Relaxed structures from a DFT study of these cases:
- interstitial F in Ni (Fm-3m); ferromagnetic
- a neutral Ni vacancy in Ni (Fm-3m); ferromagnetic
- F trapped at a vacancy in Ni (Fm-3m); ferromagnetic
- F migration by the interstitial mechanism in Ni (Fm-3m); ferromagnetic

They can include metastable forms, forms that only their symmetry keeps from distorting, and reference structures, such as a clean host or a free molecule. Many lattices were held, and may come from another functional. Learned potentials proposed many of the starting structures, and made any amorphous part.

A supercell (1 F and 108 Ni atoms, net moment 70.2 μB), relaxed in RPBE:
109
Lattice="0 -10.6597 0 -10.6597 0 0 0 0 -10.6597" pbc="T T T"
Ni -6.896 -9.091 -9.087
Ni -9.092 -6.9 -9.091
Ni -3.554 -8.885 -8.885
Ni -0.025 -8.893 -8.892
Ni -5.303 -7.097 -8.892
Ni -1.775 -7.105 -8.885
Ni -7.097 -5.304 -8.893
Ni -3.542 -5.321 -8.889
Ni -0.07 -5.26 -8.893
Ni -8.884 -3.553 -8.886
Ni -5.321 -3.543 -8.889
Ni -1.791 -3.538 -8.889
Ni -7.104 -1.776 -8.885
Ni -3.537 -1.792 -8.889
Ni -0.008 -1.787 -8.889
Ni -5.259 -0.071 -8.894
Ni -8.892 -0.025 -8.893
Ni -1.787 -0.009 -8.889
F -7.995 -7.995 -7.995
Ni -5.304 -8.892 -7.097
Ni -1.775 -8.885 -7.105
Ni -3.553 -7.104 -7.106
Ni -0.025 -7.098 -7.098
Ni -8.893 -5.304 -7.098
Ni -5.259 -5.259 -7.097
Ni -1.786 -5.321 -7.102
Ni -7.104 -3.554 -7.105
Ni -3.537 -3.538 -7.102
Ni -0.008 -3.543 -7.102
Ni -8.884 -1.776 -7.105
Ni -5.321 -1.787 -7.101
Ni -1.791 -1.792 -7.102
Ni -0.07 -0.07 -7.097
Ni -7.097 -0.025 -7.098
Ni -3.542 -0.008 -7.101
Ni -9.089 -9.093 -6.901
Ni -6.9 -6.895 -6.902
Ni -7.097 -8.892 -5.305
Ni -3.543 -8.888 -5.322
Ni -0.069 -8.892 -5.261
Ni -8.892 -7.097 -5.306
Ni -5.26 -7.097 -5.261
Ni -1.786 -7.101 -5.322
Ni -7.097 -5.26 -5.26
Ni -3.536 -5.316 -5.316
Ni 0 -5.329 -5.329
Ni -1.777 -3.553 -5.324
Ni -8.888 -3.543 -5.322
Ni -5.315 -3.537 -5.316
Ni -7.101 -1.787 -5.322
Ni -3.552 -1.777 -5.324
Ni -0.013 -1.793 -5.316
Ni -8.892 -0.07 -5.26
Ni -5.328 -0.001 -5.329
Ni -1.793 -0.013 -5.316
Ni -8.884 -8.885 -3.554
Ni -7.105 -7.105 -3.554
Ni -1.776 -5.324 -3.553
Ni -0.006 -3.553 -3.553
Ni -5.323 -1.777 -3.553
Ni -3.552 -0.006 -3.553
Ni -5.321 -8.888 -3.543
Ni -1.791 -8.888 -3.539
Ni -3.537 -7.101 -3.539
Ni -0.008 -7.101 -3.543
Ni -8.888 -5.321 -3.543
Ni -5.315 -5.316 -3.537
Ni -7.101 -3.538 -3.538
Ni -3.548 -3.549 -3.549
Ni -8.888 -1.792 -3.538
Ni -1.781 -1.781 -3.549
Ni -7.1 -0.008 -3.543
Ni -0.013 -0.014 -3.537
Ni -7.104 -8.884 -1.776
Ni -3.538 -8.888 -1.792
Ni -0.008 -8.888 -1.788
Ni -8.884 -7.105 -1.776
Ni -5.321 -7.101 -1.788
Ni -1.791 -7.101 -1.792
Ni -7.101 -5.322 -1.788
Ni -3.552 -5.324 -1.778
Ni -0.013 -5.316 -1.794
Ni -5.323 -3.553 -1.778
Ni -8.888 -3.538 -1.792
Ni -1.781 -3.548 -1.782
Ni -7.101 -1.792 -1.792
Ni -3.548 -1.781 -1.782
Ni -0.006 -1.777 -1.778
Ni -8.888 -0.008 -1.788
Ni -5.316 -0.014 -1.794
Ni -1.777 -0.006 -1.778
Ni -5.26 -8.892 -0.07
Ni -0.07 -7.097 -0.071
Ni -8.892 -5.26 -0.07
Ni -7.097 -0.07 -0.07
Ni -8.891 -8.893 -0.026
Ni -1.787 -8.888 -0.009
Ni -7.097 -7.098 -0.026
Ni -3.542 -7.101 -0.009
Ni -5.328 -5.329 -0.002
Ni -1.793 -5.316 -0.015
Ni -3.552 -3.553 -0.007
Ni -7.1 -3.543 -0.009
Ni -0.013 -3.536 -0.015
Ni -8.888 -1.787 -0.009
Ni -5.315 -1.793 -0.015
Ni -1.777 -1.777 -0.007
Ni -3.536 -0.014 -0.015
Ni -0.001 -0.001 -0.002

A supercell (1 F and 107 Ni atoms, net moment 69.8 μB), relaxed in RPBE:
108
Lattice="0 -10.6597 0 -10.6597 0 0 0 0 -10.6597" pbc="T T T"
Ni -7.118 -10.656 -10.655
Ni -3.552 -10.652 -10.652
Ni -8.88 -8.88 -10.657
Ni -5.331 -8.88 -10.655
Ni -10.656 -7.119 -10.656
Ni -7.104 -7.105 -10.656
Ni -3.557 -7.099 -10.656
Ni -8.879 -5.332 -10.655
Ni -5.329 -5.33 -10.656
Ni -1.773 -5.33 -10.656
Ni -10.652 -3.556 -10.651
Ni -7.097 -3.558 -10.656
Ni -3.55 -3.551 -10.655
Ni -5.328 -1.773 -10.656
Ni -1.796 -8.849 -10.648
Ni -8.844 -1.801 -10.647
Ni -1.821 -1.822 -10.627
Ni -8.88 -10.657 -8.88
Ni -5.331 -10.656 -8.879
Ni -10.657 -8.882 -8.882
Ni -7.107 -8.883 -8.883
Ni -3.556 -8.878 -8.877
Ni -8.883 -7.109 -8.883
Ni -5.33 -7.104 -8.878
Ni -1.774 -7.104 -8.879
Ni -10.655 -5.332 -8.879
Ni -7.103 -5.331 -8.878
Ni -3.554 -5.33 -8.877
Ni -8.877 -3.558 -8.877
Ni -5.329 -3.555 -8.877
Ni -1.775 -3.563 -8.869
Ni -7.102 -1.774 -8.878
Ni -3.562 -1.776 -8.87
Ni -1.796 -10.648 -8.848
Ni -10.648 -1.799 -8.845
Ni -10.656 -10.656 -7.119
Ni -7.103 -10.657 -7.104
Ni -3.557 -10.657 -7.098
Ni -8.883 -8.883 -7.108
Ni -5.33 -8.878 -7.104
Ni -1.774 -8.879 -7.103
Ni -10.656 -7.105 -7.104
Ni -7.106 -7.107 -7.107
Ni -3.551 -7.104 -7.104
Ni -8.878 -5.331 -7.104
Ni -5.328 -5.329 -7.103
Ni -1.776 -5.33 -7.102
Ni -10.656 -3.558 -7.098
Ni -7.103 -3.552 -7.103
Ni -3.553 -3.553 -7.101
Ni -8.878 -1.774 -7.103
Ni -5.329 -1.777 -7.102
Ni -1.776 -1.776 -7.101
Ni -8.879 -10.656 -5.332
Ni -5.329 -10.657 -5.329
Ni -1.773 -10.657 -5.329
Ni -10.656 -8.879 -5.332
Ni -7.103 -8.879 -5.331
Ni -3.554 -8.878 -5.329
Ni -8.878 -7.104 -5.331
Ni -5.329 -7.104 -5.329
Ni -1.776 -7.103 -5.33
Ni -10.656 -5.33 -5.329
Ni -7.103 -5.329 -5.329
Ni -3.552 -5.328 -5.327
Ni -8.877 -3.555 -5.329
Ni -5.327 -3.552 -5.327
Ni -1.775 -3.553 -5.327
Ni -10.656 -1.773 -5.329
Ni -7.102 -1.777 -5.33
Ni -3.552 -1.776 -5.327
Ni -10.652 -10.651 -3.555
Ni -7.097 -10.657 -3.557
Ni -3.55 -10.655 -3.55
Ni -8.877 -8.877 -3.557
Ni -5.329 -8.878 -3.554
Ni -1.775 -8.87 -3.562
Ni -10.656 -7.098 -3.557
Ni -7.103 -7.104 -3.552
Ni -3.553 -7.101 -3.553
Ni -8.877 -5.33 -3.554
Ni -5.327 -5.328 -3.552
Ni -1.775 -5.328 -3.553
Ni -7.1 -3.553 -3.553
Ni -3.552 -3.552 -3.552
Ni -8.869 -1.776 -3.563
Ni -5.327 -1.776 -3.552
Ni -1.777 -1.777 -3.557
Ni -10.655 -3.55 -3.55
Ni -5.328 -10.657 -1.772
Ni -8.844 -10.647 -1.8
Ni -1.82 -10.627 -1.82
Ni -7.102 -8.879 -1.774
Ni -3.562 -8.87 -1.775
Ni -10.648 -8.847 -1.798
Ni -8.878 -7.103 -1.774
Ni -5.329 -7.103 -1.776
Ni -1.776 -7.102 -1.776
Ni -10.656 -5.329 -1.772
Ni -7.102 -5.33 -1.776
Ni -3.552 -5.328 -1.775
Ni -8.869 -3.563 -1.776
Ni -5.327 -3.553 -1.775
Ni -1.777 -3.557 -1.777
Ni -10.628 -1.824 -1.823
Ni -7.101 -1.777 -1.776
Ni -3.555 -1.777 -1.777
F -0.27 -0.315 -0.307
